Relaxed structures from a DFT study of these cases:
- Si vacancy in TiSi2 (Cmcm)
- interstitial Si in TiSi2 (Cmcm)
- Ti vacancy in TiSi2 (Cmcm)
- Si on Ti's site in TiSi2 (Cmcm)
- interstitial Ti in TiSi2 (Cmcm)
- Ti on Si's site in TiSi2 (Cmcm)

They can include metastable forms and reference structures, such as a clean host or a free molecule. Learned potentials proposed many of the starting structures, and made any amorphous part.

A periodic cell (Si145Ti71), relaxed in r2SCAN:
216
Lattice="-10.5825 0 -10.6963 10.5825 0 -10.6963 10.5825 -13.5139 0" pbc="T T T"
Ti 7.058 -12.125 -18.719
Ti 10.583 -12.116 -18.719
Si 8.819 -10.132 -18.719
Si 3.518 -7.568 -18.732
Si 7.056 -7.55 -18.72
Ti 5.303 -5.359 -18.725
Si 3.575 -3.329 -18.711
Si -1.766 -0.787 -18.72
Si 1.764 -0.769 -18.713
Si 1.764 -5.01 -18.481
Si 3.507 -6.006 -16.965
Si 8.816 -12.721 -16.934
Si 12.346 -12.704 -16.934
Si 7.058 -10.143 -16.933
Si 10.583 -10.138 -16.934
Ti 5.304 -8.168 -16.939
Ti 8.821 -8.153 -16.936
Si 7.054 -5.976 -16.935
Si 5.301 -3.383 -16.93
Ti -0.011 -1.363 -16.925
Ti 3.539 -1.363 -16.925
Si 1.764 -3.259 -16.849
Ti 3.529 -12.128 -15.151
Ti 7.056 -12.121 -15.151
Ti 10.581 -12.114 -15.15
Ti 14.112 -12.114 -15.15
Si 5.293 -10.135 -15.152
Si -0.006 -7.547 -15.154
Si 3.533 -7.547 -15.154
Si 7.056 -7.548 -15.15
Si 10.584 -7.548 -15.151
Ti -1.762 -5.366 -15.156
Ti 5.29 -5.366 -15.156
Ti 8.817 -5.363 -15.158
Ti 1.764 -5.348 -15.157
Si -3.531 -3.372 -15.152
Si 7.058 -3.372 -15.152
Si -5.29 -0.788 -15.154
Si 8.82 -10.13 -15.15
Si 12.346 -10.124 -15.147
Si -0.017 -3.37 -15.141
Si 3.545 -3.37 -15.141
Si -1.769 -0.784 -15.148
Si 1.764 -0.765 -15.147
Si 5.297 -0.784 -15.148
Si 5.291 -12.727 -13.369
Si 8.817 -12.721 -13.368
Si 12.346 -12.71 -13.365
Si 15.875 -12.721 -13.368
Si 3.526 -10.143 -13.373
Si 7.055 -10.142 -13.369
Si 10.583 -10.136 -13.364
Si 14.109 -10.136 -13.364
Ti 1.764 -8.152 -13.375
Ti 5.292 -8.154 -13.369
Ti 8.819 -8.151 -13.369
Ti 12.346 -8.144 -13.357
Si -0.003 -5.972 -13.373
Si 3.53 -5.972 -13.373
Si 7.057 -5.965 -13.37
Si 10.574 -5.971 -13.377
Si -1.77 -3.382 -13.365
Si 1.764 -3.373 -13.368
Si 5.297 -3.382 -13.365
Si 8.82 -3.385 -13.371
Ti -3.529 -1.393 -13.369
Ti -0.002 -1.388 -13.366
Ti 3.53 -1.388 -13.366
Ti 7.057 -1.393 -13.369
Ti 0 -12.121 -11.588
Ti 3.527 -12.121 -11.588
Ti 7.052 -12.122 -11.588
Ti 10.581 -12.123 -11.587
Ti 14.112 -12.123 -11.587
Ti 17.64 -12.122 -11.588
Si -1.762 -10.133 -11.589
Si 1.764 -10.131 -11.59
Si 5.289 -10.133 -11.589
Si 8.817 -10.131 -11.587
Si 12.346 -10.129 -11.579
Si 15.876 -10.131 -11.587
Si -3.526 -7.549 -11.591
Si 0.001 -7.545 -11.589
Si 3.526 -7.545 -11.589
Si 7.054 -7.549 -11.591
Si 10.572 -7.501 -11.566
Si 14.12 -7.501 -11.566
Ti -5.296 -5.371 -11.585
Ti -1.763 -5.364 -11.587
Ti 1.764 -5.36 -11.594
Ti 5.29 -5.364 -11.587
Ti 8.823 -5.371 -11.585
Ti 12.346 -5.356 -11.618
Si -3.529 -3.376 -11.588
Si 0 -3.373 -11.587
Si 3.527 -3.373 -11.587
Si 7.057 -3.376 -11.588
Si 10.58 -3.372 -11.596
Si -8.819 -0.798 -11.59
Si -5.294 -0.792 -11.588
Si -1.765 -0.786 -11.587
Si 1.764 -0.783 -11.588
Si 5.293 -0.786 -11.587
Si 8.822 -0.792 -11.588
Si 1.764 -12.722 -9.809
Si 5.29 -12.726 -9.807
Si 8.817 -12.724 -9.805
Si 12.346 -12.723 -9.805
Si 15.875 -12.724 -9.805
Si 19.403 -12.726 -9.807
Si 0.001 -10.14 -9.806
Si 3.527 -10.14 -9.806
Si 7.053 -10.142 -9.807
Si 10.577 -10.145 -9.802
Si 14.116 -10.145 -9.802
Si 17.64 -10.142 -9.807
Ti -1.761 -8.153 -9.806
Ti 1.764 -8.151 -9.805
Ti 5.288 -8.153 -9.806
Ti 8.804 -8.166 -9.804
Ti 12.346 -8.173 -9.823
Ti 15.888 -8.166 -9.804
Si -3.531 -5.977 -9.809
Si 0 -5.968 -9.806
Si 3.527 -5.968 -9.806
Si 7.058 -5.977 -9.809
Si -5.286 -3.388 -9.813
Si -1.764 -3.382 -9.806
Si 1.764 -3.382 -9.805
Si 5.291 -3.382 -9.806
Si 8.814 -3.388 -9.813
Si 12.346 -3.417 -9.817
Ti -7.059 -1.393 -9.806
Ti -3.526 -1.391 -9.809
Ti 0 -1.394 -9.806
Ti 3.528 -1.394 -9.806
Ti 7.053 -1.391 -9.809
Ti 10.587 -1.393 -9.806
Si 10.686 -5.929 -9.741
Si 14.006 -5.929 -9.741
Ti 3.527 -12.116 -8.023
Ti 7.052 -12.125 -8.023
Ti 10.58 -12.131 -8.023
Ti 14.112 -12.131 -8.023
Si 1.764 -10.129 -8.022
Si 5.291 -10.132 -8.023
Si 8.814 -10.14 -8.024
Si 12.346 -10.144 -8.022
Si 15.879 -10.14 -8.024
Si 7.054 -7.55 -8.023
Si 10.592 -7.568 -8.035
Si -0.001 -7.544 -8.023
Si 3.528 -7.544 -8.023
Ti -1.77 -5.361 -8.023
Ti 1.764 -5.362 -8.023
Ti 5.297 -5.361 -8.023
Ti 8.807 -5.359 -8.028
Si -3.528 -3.368 -8.024
Si -0.001 -3.374 -8.023
Si 3.528 -3.374 -8.023
Si 7.056 -3.368 -8.024
Si 10.535 -3.329 -8.015
Si -5.289 -0.787 -8.024
Si -1.764 -0.788 -8.023
Si 1.764 -0.788 -8.023
Si 5.292 -0.788 -8.023
Si 10.603 -6.006 -6.269
Si 5.294 -12.721 -6.238
Si 8.818 -12.726 -6.24
Si 12.346 -12.724 -6.24
Si 15.875 -12.726 -6.24
Si 10.576 -10.152 -6.243
Si 14.116 -10.152 -6.243
Si 3.527 -10.138 -6.238
Si 7.052 -10.143 -6.237
Ti 1.764 -8.15 -6.239
Ti 5.289 -8.153 -6.24
Ti 8.806 -8.168 -6.242
Ti 12.346 -8.193 -6.215
Si 0 -5.97 -6.239
Si 3.528 -5.97 -6.239
Si 7.056 -5.976 -6.239
Si -1.764 -3.382 -6.242
Si 1.764 -3.382 -6.241
Si 5.292 -3.382 -6.242
Si 8.809 -3.383 -6.234
Ti -3.525 -1.39 -6.238
Ti -0.001 -1.394 -6.241
Ti 3.528 -1.394 -6.241
Ti 7.052 -1.39 -6.238
Ti 7.055 -12.121 -4.455
Ti 10.581 -12.128 -4.455
Si 5.29 -10.13 -4.453
Si 8.817 -10.135 -4.456
Si 12.346 -10.139 -4.465
Si 3.526 -7.548 -4.455
Si 7.054 -7.548 -4.454
Ti 1.764 -5.36 -4.454
Ti 5.293 -5.363 -4.462
Si -0.001 -3.372 -4.46
Si 3.528 -3.372 -4.46
Si -1.765 -0.788 -4.458
Si 1.764 -0.787 -4.46
Si 8.819 -12.727 -2.673
Si 12.346 -12.728 -2.673
Si 7.055 -10.142 -2.673
Si 10.584 -10.143 -2.677
Ti 5.291 -8.151 -2.672
Ti 8.818 -8.154 -2.672
Si 3.536 -5.971 -2.681
Si 7.053 -5.965 -2.673
Si 1.764 -3.372 -2.678
Si 5.29 -3.385 -2.675
Ti -0.002 -1.39 -2.681
Ti 3.53 -1.39 -2.681
Si 3.53 -3.372 -0.899
